Relaxed structures: R-3m RbErO2(0001) on I41/amd HfSiO4(100)

4 cells of RbErO2(0001) on 1 of HfSiO4(100), with [1-100] along [001]; the film is strained by +0.5% and −4.3% in the plane and +1.0% along its normal. The learned potential PET-MAD placed the film on the substrate, for up to three pairs of terminations. DFT then relaxed up to 6 Å on each side of the interface, with the rest of the substrate held and the rest of the film rigid, and the same atoms of each slab alone.

The interface (12 Er, 12 Hf, 72 O, 12 Rb and 12 Si atoms), relaxed in r2SCAN+rVV10:
120
Lattice="5.9625 0 0 0 6.557 0 0 0 53.76" pbc="T T F"
O 5.711 0.001 6.574
O 4.722 3.277 6.574
O 3.362 1.182 7.628
O 1.109 2.094 7.626
Si 5.926 3.277 7.631
O 1.108 4.462 7.625
O 3.361 5.371 7.626
Si 4.507 6.555 7.631
Hf 3.05 3.277 7.808
Hf 1.419 6.556 7.808
O 4.947 3.279 8.98
O 5.487 6.555 8.98
O 2.587 3.279 9.827
O 1.883 6.555 9.828
Hf 5.941 0 11.031
O 4.043 1.214 11.043
O 0.427 2.063 11.043
Si 1.5 3.277 11.04
Hf 4.493 3.279 11.031
O 0.428 4.492 11.044
O 4.044 5.342 11.043
Si 2.972 6.556 11.039
O 1.904 0 12.255
O 2.567 3.279 12.255
O 5.549 0 13.107
O 4.886 3.279 13.107
Hf 1.491 0 14.32
Si 4.472 0 14.32
O 3.395 1.213 14.32
O 1.077 2.065 14.32
Si 0 3.279 14.32
Hf 2.981 3.279 14.32
O 1.077 4.492 14.32
O 3.395 5.344 14.32
O 5.549 0 15.533
O 4.886 3.279 15.533
O 1.904 0 16.385
O 2.567 3.279 16.385
Hf 0 0 17.598
Si 2.981 0 17.598
O 4.058 1.213 17.598
O 0.414 2.065 17.598
Si 1.491 3.279 17.598
Hf 4.472 3.279 17.598
O 0.414 4.492 17.598
O 4.058 5.344 17.598
O 1.904 0 18.812
O 2.567 3.279 18.812
O 5.549 0 19.664
O 4.886 3.279 19.664
Hf 1.509 0 20.884
Si 4.479 0 20.878
O 3.407 1.216 20.879
O 1.064 2.063 20.879
Hf 2.962 3.279 20.884
Si 5.954 3.279 20.879
O 1.065 4.494 20.879
O 3.407 5.341 20.878
O 5.565 0 22.095
O 4.868 3.278 22.095
O 1.957 0 22.943
O 2.513 3.278 22.942
Hf 0.051 -0.001 24.121
Hf 4.418 3.278 24.123
O 4.085 1.186 24.278
O 0.384 2.092 24.279
Si 1.524 3.278 24.272
O 0.384 4.464 24.279
O 4.086 5.37 24.278
Si 2.946 6.556 24.272
O 1.758 0 25.356
O 2.712 3.278 25.356
Rb 2.213 1.635 27.988
Rb 2.208 4.915 27.988
O 3.27 6.553 29.848
O 0.405 1.636 29.925
O 3.27 3.275 29.854
O 0.405 4.913 29.925
Er 4.368 1.636 30.933
Er 4.368 4.914 30.932
Er 1.358 3.275 31.079
Er 1.358 6.553 31.078
O 2.401 1.635 32.201
O 5.324 3.275 32.153
O 2.401 4.915 32.201
O 5.325 6.553 32.152
Rb 0.415 1.635 34.269
Rb 3.397 3.274 34.269
Rb 0.415 4.913 34.269
Rb 3.397 6.552 34.269
O 4.375 1.636 36.38
O 1.394 3.275 36.38
O 4.375 4.914 36.38
O 1.394 6.553 36.38
Er 2.403 1.635 37.536
Er 5.384 3.274 37.536
Er 2.403 4.914 37.536
Er 5.384 6.553 37.536
O 0.431 1.635 38.693
O 3.412 3.275 38.693
O 0.431 4.914 38.693
O 3.412 6.553 38.693
Rb 4.39 1.635 40.803
Rb 1.409 3.274 40.803
Rb 4.39 4.913 40.803
Rb 1.409 6.552 40.803
O 2.398 1.635 42.86
O 5.448 3.274 42.908
O 2.398 4.913 42.86
O 5.448 6.553 42.908
Er 3.451 3.273 44.011
Er 3.451 6.552 44.011
Er 0.444 1.635 44.169
Er 0.444 4.913 44.169
O 4.402 1.635 45.195
O 4.402 4.913 45.195
O 1.543 3.274 45.285
O 1.543 6.553 45.285
Rb 2.62 1.635 47.138
Rb 2.62 4.913 47.138

The strained slab of R-3m RbErO2(0001) alone (12 Er, 24 O and 12 Rb atoms), relaxed in r2SCAN+rVV10:
48
Lattice="5.9625 0 0 0 6.557 0 0 0 33.6" pbc="T T F"
Rb 2.182 1.628 7.301
Rb 2.188 4.906 7.3
O 3.26 3.268 9.077
O 3.26 6.547 9.077
O 0.407 1.63 9.175
O 0.408 4.908 9.174
Er 4.367 1.629 10.186
Er 4.367 4.908 10.186
Er 1.353 3.269 10.351
Er 1.353 6.547 10.351
O 2.408 1.629 11.446
O 5.317 3.269 11.396
O 2.408 4.908 11.446
O 5.317 6.547 11.396
Rb 0.421 1.631 13.535
Rb 3.402 3.27 13.535
Rb 0.421 4.909 13.535
Rb 3.402 6.548 13.535
O 4.38 1.632 15.646
O 1.399 3.271 15.646
O 4.38 4.91 15.646
O 1.399 6.55 15.646
Er 2.409 1.631 16.802
Er 5.39 3.271 16.802
Er 2.409 4.91 16.802
Er 5.39 6.549 16.802
O 0.436 1.631 17.959
O 3.417 3.271 17.959
O 0.436 4.91 17.959
O 3.417 6.549 17.959
Rb 4.396 1.631 20.069
Rb 1.415 3.27 20.069
Rb 4.396 4.909 20.069
Rb 1.415 6.548 20.069
O 2.404 1.631 22.126
O 2.404 4.909 22.126
O 5.454 3.27 22.174
O 5.454 6.549 22.174
Er 3.457 3.269 23.277
Er 3.457 6.548 23.277
Er 0.449 1.631 23.435
Er 0.449 4.909 23.435
O 4.407 1.631 24.461
O 4.407 4.909 24.461
O 1.549 3.27 24.551
O 1.549 6.549 24.551
Rb 2.626 1.631 26.404
Rb 2.626 4.909 26.404
